Relaxed structures from a DFT study of these cases:
- tetrakis(dimethylamido)hafnium adsorbed on a full inhibitor layer of pyrrole (bound by pyrrole → C4H4N* + ½ H2; 4.0 per nm²) on bare Cu(111)
- the reaction Hf(NMe2)4 → Hf(NMe2)3* + NMe2* (Hf(NMe2)4 = tetrakis(dimethylamido)hafnium) at a full inhibitor layer of pyrrole (bound by pyrrole → C4H4N* + ½ H2; 4.0 per nm²) on bare Cu(111)
- the reaction Hf(NMe2)4 → C8H23HfN4* + H* (by C-H scission; Hf(NMe2)4 = tetrakis(dimethylamido)hafnium) at a full inhibitor layer of pyrrole (bound by pyrrole → C4H4N* + ½ H2; 4.0 per nm²) on bare Cu(111)
- the reaction [C4H4N]* + Hf(NMe2)4 → NMe2* + [C4H4N]Hf(NMe2)3* (Hf(NMe2)4 = tetrakis(dimethylamido)hafnium) at a full inhibitor layer of pyrrole (bound by pyrrole → C4H4N* + ½ H2; 4.0 per nm²) on bare Cu(111)
- tetrakis(dimethylamido)hafnium adsorbed on a full inhibitor layer of pyrrole (bound by pyrrole → C4H4N* + ½ H2; 4.0 per nm²), less one molecule per cell, on bare Cu(111)
- the reaction Hf(NMe2)4 → Hf(NMe2)3* + NMe2* (Hf(NMe2)4 = tetrakis(dimethylamido)hafnium) at a full inhibitor layer of pyrrole (bound by pyrrole → C4H4N* + ½ H2; 4.0 per nm²), less one molecule per cell, on bare Cu(111)
- the reaction [C4H4N]* + Hf(NMe2)4 → NMe2* + [C4H4N]Hf(NMe2)3* (Hf(NMe2)4 = tetrakis(dimethylamido)hafnium) at a full inhibitor layer of pyrrole (bound by pyrrole → C4H4N* + ½ H2; 4.0 per nm²), less one molecule per cell, on bare Cu(111)
- the reaction Hf(NMe2)4 → C8H23HfN4* + H* (by C-H scission; Hf(NMe2)4 = tetrakis(dimethylamido)hafnium) at a full inhibitor layer of pyrrole (bound by pyrrole → C4H4N* + ½ H2; 4.0 per nm²), less one molecule per cell, on bare Cu(111)

They can include metastable forms and reference structures, such as a clean host or a free molecule. Learned potentials proposed many of the starting structures, and made any amorphous part.

A slab (C32Cu108H48HfN10), relaxed in r2SCAN+rVV10 with the first 54 atoms held:
199
Lattice="13.0813 0 0 -6.5407 11.3288 0 0 0 30" pbc="T T F"
Cu 2.907 0 6
Cu 7.267 0 6
Cu 11.628 0 6
Cu 0.727 1.259 6
Cu 5.087 1.259 6
Cu 9.448 1.259 6
Cu -1.454 2.518 6
Cu 2.907 2.518 6
Cu 7.267 2.518 6
Cu 0.727 3.776 6
Cu 5.087 3.776 6
Cu 9.448 3.776 6
Cu -1.454 5.035 6
Cu 2.907 5.035 6
Cu 7.267 5.035 6
Cu -3.634 6.294 6
Cu 0.727 6.294 6
Cu 5.087 6.294 6
Cu -1.454 7.553 6
Cu 2.907 7.553 6
Cu 7.267 7.553 6
Cu -3.634 8.811 6
Cu 0.727 8.811 6
Cu 5.087 8.811 6
Cu -5.814 10.07 6
Cu -1.453 10.07 6
Cu 2.907 10.07 6
Cu 1.454 0 8.056
Cu 5.814 0 8.056
Cu 10.174 0 8.056
Cu -0.727 1.259 8.056
Cu 3.634 1.259 8.056
Cu 7.994 1.259 8.056
Cu 1.454 2.518 8.056
Cu 5.814 2.518 8.056
Cu 10.174 2.518 8.056
Cu -0.727 3.776 8.056
Cu 3.634 3.776 8.056
Cu 7.994 3.776 8.056
Cu -2.907 5.035 8.056
Cu 1.454 5.035 8.056
Cu 5.814 5.035 8.056
Cu -0.727 6.294 8.056
Cu 3.634 6.294 8.056
Cu 7.994 6.294 8.056
Cu -2.907 7.553 8.056
Cu 1.454 7.553 8.056
Cu 5.814 7.553 8.056
Cu -5.087 8.811 8.056
Cu -0.727 8.811 8.056
Cu 3.634 8.811 8.056
Cu -2.907 10.07 8.056
Cu 1.454 10.07 8.056
Cu 5.814 10.07 8.056
Cu 4.351 5.02 10.048
Cu 13.052 0.01 10.146
Cu 2.153 1.234 10.109
Cu -0.011 2.481 10.148
Cu 4.349 2.472 10.1
Cu 8.692 2.52 10.1
Cu 2.159 3.749 10.071
Cu 10.914 3.747 10.095
Cu 6.541 3.765 10.104
Cu -0.001 5.041 10.116
Cu 8.721 5.041 10.137
Cu -2.218 6.273 10.11
Cu 2.164 6.288 10.095
Cu 6.551 6.255 10.103
Cu 0.01 7.522 10.099
Cu 8.722 7.529 10.084
Cu 4.341 7.556 10.095
Cu -2.176 8.813 10.095
Cu 2.184 8.81 10.112
Cu 6.522 8.795 10.064
Cu -4.355 10.058 10.075
Cu -0.021 10.068 10.101
Cu 4.353 10.068 10.128
Cu -2.171 11.32 10.118
Cu 2.179 11.318 10.077
Cu 10.912 1.249 10.153
Cu 6.528 1.283 10.159
Cu 5.01 3.755 12.05
Cu 7.298 10.015 12.038
Cu 7.253 0.013 12.091
Cu 9.394 1.269 12.069
Cu 2.886 2.51 12.106
Cu 0.741 3.772 12.081
Cu 9.486 3.756 12.073
Cu 2.913 4.996 12.053
Cu -1.464 5.056 12.098
Cu 5.053 6.251 12.056
Cu -1.448 7.54 12.059
Cu 2.899 7.529 12.149
Cu 7.249 7.529 12.061
Cu 5.107 8.728 12.124
Cu -3.642 8.781 12.086
Cu 0.704 8.816 12.09
Cu -3.629 11.283 12.106
Cu 5.044 1.245 12.242
Cu 11.63 2.507 12.239
Cu 7.249 5.005 12.196
Cu 0.763 6.289 12.239
Cu -1.444 10.031 12.219
Cu 2.821 10.069 12.155
Cu 5.064 11.292 12.241
Cu 0.756 1.198 12.271
Cu 7.2 2.512 12.308
Cu -3.635 6.297 12.272
N 7.235 3.848 13.815
N 4.582 10.405 13.965
N -1.402 2.917 14.116
H 9.339 3.574 14.129
H -0.823 4.997 14.055
N 1.175 6.49 14.13
N 9.057 6.795 14.118
H 6.917 6.991 14.052
H 3.115 0.035 14.209
N 1.185 1.204 14.162
H 5.148 4.138 14.175
H 6.269 9.12 14.272
C 5.193 9.209 14.278
C 3.256 10.255 14.338
C -2.34 11.295 14.268
H 1.66 3.279 14.41
H 2.614 11.129 14.396
H 2.854 5.215 14.489
H -2.024 9.096 14.508
C -1.597 10.091 14.476
C -1.232 4.178 14.644
C 7.83 7.181 14.615
H -0.452 7.777 14.571
C 5.028 1.019 14.682
C 8.404 3.722 14.686
C 6.113 4.132 14.704
H 4.735 2.046 14.82
H -5.722 10.515 14.755
C 1.647 2.295 14.859
C 2.07 5.822 14.927
C 4.283 8.332 14.889
C 3.056 8.997 14.931
H 11.24 1.041 15.01
H -2.104 6.675 15.016
C 0.333 7.162 14.978
C -0.372 10.489 15.014
C 1.131 0.17 15.058
C -3.134 6.962 15.138
N 6.22 0.524 15.177
C 11.361 2.1 15.161
H 6.24 5.113 15.184
H 8.544 4.618 15.302
H 4.5 7.349 15.277
H 0.459 9.868 15.317
H 8.29 2.853 15.35
H 2.143 8.614 15.36
H 6.068 3.385 15.504
C 7.943 7.583 15.937
C -1.44 4.163 16.011
C 1.869 1.959 16.186
C 1.538 0.594 16.312
C 11.339 2.83 16.342
C 1.799 6.058 16.261
C 0.675 6.919 16.295
C -3.776 7.431 16.272
H 7.136 7.908 16.578
H -1.33 4.999 16.681
H 9.241 1.214 16.874
H 3.446 10.951 16.924
H 2.154 2.645 16.97
H 2.335 5.651 17.105
H 0.175 7.306 17.171
H -3.32 7.601 17.235
H -4.987 11.319 17.207
Hf 6.49 0.826 17.349
H 11.186 2.434 17.334
H -1.32 9.532 17.297
H 5.468 4.424 17.387
C 9.37 0.323 17.502
H -3.009 9.98 17.515
H 4.567 2.914 17.583
H 7.894 4.439 17.666
N 6.65 2.75 17.925
N 1.548 11.068 17.859
C 5.405 3.502 17.98
H 2.208 9.069 17.967
C -2.022 10.002 17.994
N 4.925 0.032 18.316
H 8.712 2.991 18.263
C 7.785 3.562 18.32
H 9.94 0.623 18.392
C 1.69 9.82 18.578
H 3.025 0.721 18.939
H -2.061 9.378 18.899
H 0.711 9.423 18.852
H 5.153 3.788 19.01
C 4.052 0.62 19.313
H 7.67 3.926 19.35
H 2.27 9.961 19.5
H 4.407 1.607 19.61
H -2.522 11.323 20.214

A slab (C32Cu108H48HfN10), relaxed in r2SCAN+rVV10 with the first 54 atoms held:
199
Lattice="13.0813 0 0 -6.5407 11.3288 0 0 0 30" pbc="T T F"
Cu 2.907 0 6
Cu 7.267 0 6
Cu 11.628 0 6
Cu 0.727 1.259 6
Cu 5.087 1.259 6
Cu 9.448 1.259 6
Cu -1.454 2.518 6
Cu 2.907 2.518 6
Cu 7.267 2.518 6
Cu 0.727 3.776 6
Cu 5.087 3.776 6
Cu 9.448 3.776 6
Cu -1.454 5.035 6
Cu 2.907 5.035 6
Cu 7.267 5.035 6
Cu -3.634 6.294 6
Cu 0.727 6.294 6
Cu 5.087 6.294 6
Cu -1.454 7.553 6
Cu 2.907 7.553 6
Cu 7.267 7.553 6
Cu -3.634 8.811 6
Cu 0.727 8.811 6
Cu 5.087 8.811 6
Cu -5.814 10.07 6
Cu -1.453 10.07 6
Cu 2.907 10.07 6
Cu 1.454 0 8.056
Cu 5.814 0 8.056
Cu 10.174 0 8.056
Cu -0.727 1.259 8.056
Cu 3.634 1.259 8.056
Cu 7.994 1.259 8.056
Cu 1.454 2.518 8.056
Cu 5.814 2.518 8.056
Cu 10.174 2.518 8.056
Cu -0.727 3.776 8.056
Cu 3.634 3.776 8.056
Cu 7.994 3.776 8.056
Cu -2.907 5.035 8.056
Cu 1.454 5.035 8.056
Cu 5.814 5.035 8.056
Cu -0.727 6.294 8.056
Cu 3.634 6.294 8.056
Cu 7.994 6.294 8.056
Cu -2.907 7.553 8.056
Cu 1.454 7.553 8.056
Cu 5.814 7.553 8.056
Cu -5.087 8.811 8.056
Cu -0.727 8.811 8.056
Cu 3.634 8.811 8.056
Cu -2.907 10.07 8.056
Cu 1.454 10.07 8.056
Cu 5.814 10.07 8.056
Cu 4.365 2.494 10.046
Cu 4.362 5.03 10.036
Cu 2.17 1.229 10.075
Cu 6.556 1.273 10.112
Cu 10.908 1.256 10.127
Cu 8.705 2.497 10.113
Cu -2.156 3.762 10.111
Cu 2.127 3.761 10.081
Cu 6.56 3.762 10.089
Cu -0.005 5.033 10.147
Cu 8.717 5.045 10.132
Cu -2.209 6.259 10.137
Cu 2.172 6.301 10.079
Cu 6.555 6.258 10.11
Cu 0 7.524 10.081
Cu 8.711 7.537 10.104
Cu 4.322 7.561 10.133
Cu -2.2 8.795 10.088
Cu 2.184 8.808 10.145
Cu 6.502 8.783 10.086
Cu -4.356 10.052 10.112
Cu -0.022 10.071 10.065
Cu -2.21 11.315 10.113
Cu 2.175 11.304 10.101
Cu 6.525 11.326 10.106
Cu 0.012 2.482 10.15
Cu 4.337 10.075 10.156
Cu 2.947 2.521 12.015
Cu 5.036 3.759 12.016
Cu 2.933 4.994 12.003
Cu 7.259 9.986 12.038
Cu 7.2 0.011 12.108
Cu 5.074 1.247 12.09
Cu 9.429 1.236 12.112
Cu 9.49 3.744 12.059
Cu 5.057 6.268 12.06
Cu 7.205 7.533 12.108
Cu -1.443 7.568 12.064
Cu 0.643 8.856 12.062
Cu -1.478 10.065 12.136
Cu 11.695 0.002 12.171
Cu 0.822 1.183 12.189
Cu -1.436 2.493 12.183
Cu 0.774 3.752 12.203
Cu 7.229 4.984 12.192
Cu -1.484 5.078 12.209
Cu 0.762 6.316 12.155
Cu 9.42 6.285 12.237
Cu -3.633 8.787 12.152
Cu 5.042 8.778 12.2
Cu 2.779 10.071 12.241
Cu -3.603 11.315 12.223
Cu 7.213 2.485 12.273
Cu 2.87 7.53 12.259
N 7.159 3.785 13.798
N 2.006 0.657 13.898
N -0.219 3.716 13.896
N 1.773 6.707 13.902
N -4.034 7.053 14.006
H 9.261 3.608 14.089
H 5.053 3.783 14.137
N 4.861 11.012 14.114
H 2.709 2.669 14.247
H 3.101 5.035 14.201
H 6.946 6.644 14.187
C 3.522 11.305 14.226
H 9.736 1.015 14.275
H -0.498 5.81 14.286
H -0.303 1.631 14.405
C -0.896 4.814 14.417
C 4.971 9.661 14.368
H -5.224 10.021 14.418
C -0.724 2.614 14.542
H 0.449 8.297 14.458
H 5.943 9.209 14.518
C 7.812 7.132 14.623
H -2.088 7.672 14.62
C 2.775 10.154 14.556
H -2.218 10.332 14.594
C 2.391 1.732 14.692
C 8.332 3.74 14.662
C 5.998 3.979 14.667
C 2.456 5.772 14.667
C 3.72 9.103 14.666
C 1.063 7.478 14.806
C -4.942 10.999 14.782
H 5.398 1.443 14.947
C -3.139 7.625 14.875
H 1.736 10.132 14.853
H 3.536 8.094 15.004
H 5.953 5.002 15.063
H 8.449 4.667 15.237
C -1.399 10.587 15.252
C 5.678 0.521 15.431
H 8.266 2.895 15.365
C -1.752 4.397 15.439
C -1.649 3.008 15.512
H 6.041 3.305 15.532
C 7.934 7.729 15.867
C 2.209 1.436 16.02
C 2.187 5.95 16.004
C -3.782 8.041 16.029
C 1.706 0.112 16.078
H -2.352 5.054 16.052
C 1.291 7.043 16.093
H 10.935 2.342 16.199
C -0.769 9.738 16.191
H -0.941 8.684 16.332
N 6.625 0.5 16.429
H 7.136 7.902 16.573
H 2.399 2.101 16.85
H 2.576 5.357 16.817
H -3.322 8.53 16.874
C 0.134 10.513 16.887
H 0.87 7.459 16.995
H -5.074 10.87 16.962
H 5.089 4.916 17.196
H 9.177 1.549 17.325
H 7.529 5.21 17.258
H 0.857 10.22 17.638
H 4.363 3.538 18.04
N 6.467 3.574 18.083
H 8.529 4.006 18.082
C 5.186 4.257 18.07
C 7.565 4.521 18.113
H -2.44 11.023 18.051
H 10.06 0.347 18.26
C 9.498 1.289 18.344
Hf 6.618 1.557 18.275
H 10.195 2.07 18.68
C 3.95 0.12 19.047
H 2.977 0.631 19.048
H 5.054 4.886 18.964
H 7.542 5.136 19.025
N 8.349 1.162 19.223
N 5.02 1.038 19.376
H -2.649 10.621 19.768
C 8.709 0.779 20.567
C 4.819 1.718 20.64
H 2.676 11.133 20.588
H 3.874 2.28 20.654
H 5.628 2.434 20.828
H 9.389 1.511 21.025
H 7.817 0.705 21.192
H 4.799 1.014 21.484

A slab (C24Cu108H24N6), relaxed in r2SCAN+rVV10 with the first 54 atoms held:
162
Lattice="13.0813 0 0 -6.5407 11.3288 0 0 0 25" pbc="T T F"
Cu 2.907 0 6
Cu 7.267 0 6
Cu 11.628 0 6
Cu 0.727 1.259 6
Cu 5.087 1.259 6
Cu 9.448 1.259 6
Cu -1.454 2.518 6
Cu 2.907 2.518 6
Cu 7.267 2.518 6
Cu 0.727 3.776 6
Cu 5.087 3.776 6
Cu 9.448 3.776 6
Cu -1.454 5.035 6
Cu 2.907 5.035 6
Cu 7.267 5.035 6
Cu -3.634 6.294 6
Cu 0.727 6.294 6
Cu 5.087 6.294 6
Cu -1.454 7.553 6
Cu 2.907 7.553 6
Cu 7.267 7.553 6
Cu -3.634 8.811 6
Cu 0.727 8.811 6
Cu 5.087 8.811 6
Cu -5.814 10.07 6
Cu -1.453 10.07 6
Cu 2.907 10.07 6
Cu 1.454 0 8.056
Cu 5.814 0 8.056
Cu 10.174 0 8.056
Cu -0.727 1.259 8.056
Cu 3.634 1.259 8.056
Cu 7.994 1.259 8.056
Cu 1.454 2.518 8.056
Cu 5.814 2.518 8.056
Cu 10.174 2.518 8.056
Cu -0.727 3.776 8.056
Cu 3.634 3.776 8.056
Cu 7.994 3.776 8.056
Cu -2.907 5.035 8.056
Cu 1.454 5.035 8.056
Cu 5.814 5.035 8.056
Cu -0.727 6.294 8.056
Cu 3.634 6.294 8.056
Cu 7.994 6.294 8.056
Cu -2.907 7.553 8.056
Cu 1.454 7.553 8.056
Cu 5.814 7.553 8.056
Cu -5.087 8.811 8.056
Cu -0.727 8.811 8.056
Cu 3.634 8.811 8.056
Cu -2.907 10.07 8.056
Cu 1.454 10.07 8.056
Cu 5.814 10.07 8.056
Cu 13.054 0.004 10.121
Cu 6.541 1.227 10.11
Cu 10.903 1.209 10.1
Cu 2.166 1.253 10.083
Cu 0.005 2.509 10.148
Cu 4.358 2.491 10.076
Cu 8.731 2.518 10.092
Cu 10.906 3.742 10.122
Cu 2.111 3.785 10.106
Cu 6.535 3.754 10.059
Cu 4.343 5.02 10.06
Cu 8.744 5.022 10.127
Cu -2.21 6.289 10.114
Cu 2.16 6.303 10.116
Cu 6.55 6.285 10.09
Cu -4.353 7.54 10.089
Cu 0.002 7.527 10.093
Cu 4.342 7.537 10.1
Cu -2.165 8.839 10.09
Cu 2.174 8.8 10.108
Cu 6.541 8.764 10.084
Cu 4.359 10.037 10.135
Cu -4.359 10.084 10.078
Cu -0.019 10.085 10.137
Cu -2.215 11.326 10.124
Cu 2.149 11.303 10.122
Cu -0.009 5.039 10.156
Cu 2.9 2.591 12.029
Cu 7.283 9.993 12.02
Cu 5.046 1.275 12.111
Cu 9.431 1.256 12.069
Cu 11.621 2.362 12.109
Cu 7.262 2.519 12.088
Cu 5.085 3.756 12.092
Cu 2.922 5.027 12.075
Cu 7.233 4.951 12.063
Cu -1.529 5.094 12.106
Cu 5.088 6.208 12.079
Cu -1.479 7.611 12.066
Cu 5.179 8.655 12.131
Cu 0.681 8.822 12.087
Cu -3.608 8.864 12.058
Cu 2.859 10.041 12.137
Cu 2.865 0.038 12.22
Cu 0.766 1.214 12.175
Cu 9.434 3.744 12.22
Cu 0.74 6.327 12.215
Cu 9.418 6.291 12.234
Cu 2.925 7.547 12.18
Cu 7.328 7.484 12.178
Cu 7.299 0.018 12.288
Cu 0.668 3.78 12.319
Cu -1.491 10.136 12.252
Cu 5.104 11.21 12.253
N 1.935 0.811 13.894
N 8.453 6.897 13.918
H 5.078 1.363 13.972
N -0.553 3.663 14.005
C 5.346 0.288 14.071
N 0.973 6.444 14.121
N 4.799 10.395 14.117
N 6.735 0.046 14.22
C -1.146 2.437 14.238
H 2.81 2.766 14.196
C -1.55 4.606 14.19
C 5.338 9.128 14.245
C 3.435 10.225 14.239
H -3.286 8.53 14.324
H -0.543 1.551 14.398
H 7 5.371 14.367
H -1.279 5.64 14.369
C 4.33 8.164 14.439
C 3.101 8.867 14.436
H 6.391 8.969 14.429
H 2.796 11.087 14.38
C 10.306 3.981 14.534
H 2.57 5.064 14.463
H -5.499 10.293 14.461
C 2.289 1.926 14.646
C 10.57 2.6 14.57
H -0.566 7.854 14.59
C 7.545 6.235 14.732
H 4.478 7.13 14.711
C -4.079 7.896 14.707
H 2.139 8.46 14.711
C -5.21 11.275 14.788
H 9.895 1.821 14.892
H 9.415 4.489 14.878
C 1.883 5.777 14.902
C 0.23 7.228 14.972
C -1.893 10.879 15.075
C 0.308 10.508 15.234
H -2.953 10.925 15.27
H 1.264 10.122 15.546
C -0.94 10.188 15.796
C 1.288 0.496 16.047
C 1.9 1.771 15.954
C 7.517 6.808 15.986
C 8.45 7.873 15.969
C 1.726 6.125 16.23
C 0.662 7.055 16.276
H -1.109 9.527 16.632
H 2.034 2.494 16.744
H 6.907 6.49 16.817
H -4.382 8.539 16.782
H 0.87 0.035 16.929
H 2.296 5.745 17.064
H 0.253 7.527 17.156

A slab (C28Cu108H44HfN9), relaxed in r2SCAN+rVV10 with the first 54 atoms held:
190
Lattice="13.0813 0 0 -6.5407 11.3288 0 0 0 27.5" pbc="T T F"
Cu 2.907 0 6
Cu 7.267 0 6
Cu 11.628 0 6
Cu 0.727 1.259 6
Cu 5.087 1.259 6
Cu 9.448 1.259 6
Cu -1.454 2.518 6
Cu 2.907 2.518 6
Cu 7.267 2.518 6
Cu 0.727 3.776 6
Cu 5.087 3.776 6
Cu 9.448 3.776 6
Cu -1.454 5.035 6
Cu 2.907 5.035 6
Cu 7.267 5.035 6
Cu -3.634 6.294 6
Cu 0.727 6.294 6
Cu 5.087 6.294 6
Cu -1.454 7.553 6
Cu 2.907 7.553 6
Cu 7.267 7.553 6
Cu -3.634 8.811 6
Cu 0.727 8.811 6
Cu 5.087 8.811 6
Cu -5.814 10.07 6
Cu -1.453 10.07 6
Cu 2.907 10.07 6
Cu 1.454 0 8.055
Cu 5.814 0 8.055
Cu 10.174 0 8.055
Cu -0.727 1.259 8.055
Cu 3.634 1.259 8.055
Cu 7.994 1.259 8.055
Cu 1.454 2.518 8.055
Cu 5.814 2.518 8.055
Cu 10.174 2.518 8.055
Cu -0.727 3.776 8.055
Cu 3.634 3.776 8.055
Cu 7.994 3.776 8.055
Cu -2.907 5.035 8.055
Cu 1.454 5.035 8.055
Cu 5.814 5.035 8.055
Cu -0.727 6.294 8.055
Cu 3.634 6.294 8.055
Cu 7.994 6.294 8.055
Cu -2.907 7.553 8.055
Cu 1.454 7.553 8.055
Cu 5.814 7.553 8.055
Cu -5.087 8.811 8.055
Cu -0.727 8.811 8.055
Cu 3.634 8.811 8.055
Cu -2.907 10.07 8.055
Cu 1.454 10.07 8.055
Cu 5.814 10.07 8.055
Cu 4.353 0.003 10.098
Cu 2.135 1.248 10.141
Cu 6.534 1.237 10.082
Cu 10.918 1.241 10.126
Cu 4.363 2.48 10.111
Cu 8.73 2.514 10.074
Cu 2.17 3.757 10.074
Cu 6.526 3.778 10.061
Cu -0.007 5.046 10.133
Cu 4.351 5.023 10.055
Cu 8.724 5.011 10.102
Cu -2.183 6.262 10.09
Cu 2.162 6.291 10.104
Cu 6.547 6.304 10.093
Cu 0.011 7.521 10.092
Cu 8.698 7.533 10.098
Cu 4.357 7.559 10.095
Cu -2.182 8.802 10.055
Cu 2.184 8.813 10.101
Cu 6.526 8.778 10.135
Cu -4.374 10.062 10.068
Cu -0.002 10.075 10.106
Cu 2.153 11.307 10.126
Cu 13.068 0.011 10.162
Cu -0.012 2.482 10.156
Cu 10.91 3.751 10.156
Cu 4.359 10.068 10.158
Cu 7.24 2.548 12.015
Cu 9.428 1.263 12.057
Cu 2.933 2.519 12.114
Cu 0.761 3.771 12.073
Cu 5.078 3.769 12.102
Cu 2.932 5.003 12.07
Cu 7.223 5.014 12.088
Cu 5.058 6.243 12.054
Cu -3.622 6.277 12.097
Cu 2.916 7.543 12.107
Cu -1.48 7.565 12.052
Cu -3.623 8.8 12.064
Cu 0.684 8.811 12.074
Cu -5.787 10.033 12.07
Cu -1.492 10.027 12.09
Cu -3.623 11.292 12.098
Cu 7.214 0.04 12.23
Cu 5.068 1.246 12.204
Cu -1.417 2.477 12.218
Cu 9.38 3.756 12.182
Cu -1.434 5.059 12.188
Cu 5.103 8.745 12.198
Cu 2.824 10.071 12.183
Cu 5.111 11.326 12.227
Cu 0.763 6.308 12.25
Cu 7.294 7.5 12.253
Cu 0.772 1.239 12.432
N 6.362 0.546 13.966
N 7.517 7.107 14.15
H 2.912 0.095 14.239
H 2.902 2.365 14.2
N 1.002 6.58 14.158
H 6.865 2.622 14.284
N 11.364 2.844 14.338
C 9.987 3.042 14.305
C -1.164 4.119 14.286
C 9.663 4.406 14.297
C -2.162 5.107 14.287
C 4.31 8.682 14.344
C 3.065 9.398 14.304
C 5.317 9.655 14.322
C 3.407 10.759 14.261
N 4.791 10.94 14.31
H 9.284 0.255 14.47
N 1.107 1.225 14.477
H 9.319 2.225 14.526
H -0.118 4.28 14.498
H 8.699 4.828 14.549
H 2.785 5.46 14.548
H 5.863 5.796 14.518
H 6.366 9.479 14.49
H -0.908 9.93 14.473
H -5.086 10.451 14.503
H -2.018 6.141 14.554
H 4.438 7.645 14.609
H -0.649 7.871 14.555
H -3.776 8.208 14.566
H 2.092 8.996 14.563
C 6.374 1.737 14.676
H 1.475 3.324 14.677
C 1.938 0.058 14.781
C 1.968 2.364 14.816
C -0.815 10.96 14.784
C 2.047 6.149 14.943
C 6.763 6.248 14.917
C 0.252 7.42 14.946
C 8.571 7.505 14.942
H 2.206 0.014 15.846
C 5.752 1.575 15.899
H 2.327 2.311 15.85
C 5.344 0.225 15.97
Hf 12.225 1.257 15.957
C 7.322 6.114 16.178
C 1.96 6.703 16.208
C 8.483 6.918 16.192
C 0.806 7.521 16.211
H 7.32 9.507 16.183
H 5.634 2.336 16.656
H -1.689 4.298 16.725
N 10.288 1.139 16.757
H 2.172 11.042 16.77
H -1.696 11.067 16.794
H 8.407 2.098 16.905
H 9.795 3.19 16.92
H 3.807 10.36 16.911
H -0.09 4.97 17.043
H 6.933 5.515 16.988
H 2.641 6.534 17.029
H -3.915 7.064 17.016
H 0.421 8.105 17.033
N -0.18 2.854 17.07
C 9.448 2.212 17.248
C 6.964 9.781 17.169
N 6.383 11.103 17.22
C 3.176 11.205 17.194
C -0.78 4.155 17.305
H 6.242 9.011 17.481
H 1.732 3.529 17.671
H 1.481 1.773 17.805
C 0.999 2.746 17.916
H -5.256 9.698 17.85
H 9.42 2.221 18.35
H 3.059 11.186 18.288
H -1.042 4.277 18.367
C 12.578 0.043 18.617
H 12.073 1.002 18.732
H 0.735 2.874 18.976
H 5.375 10.589 19.01
H 0.399 0.051 19.245
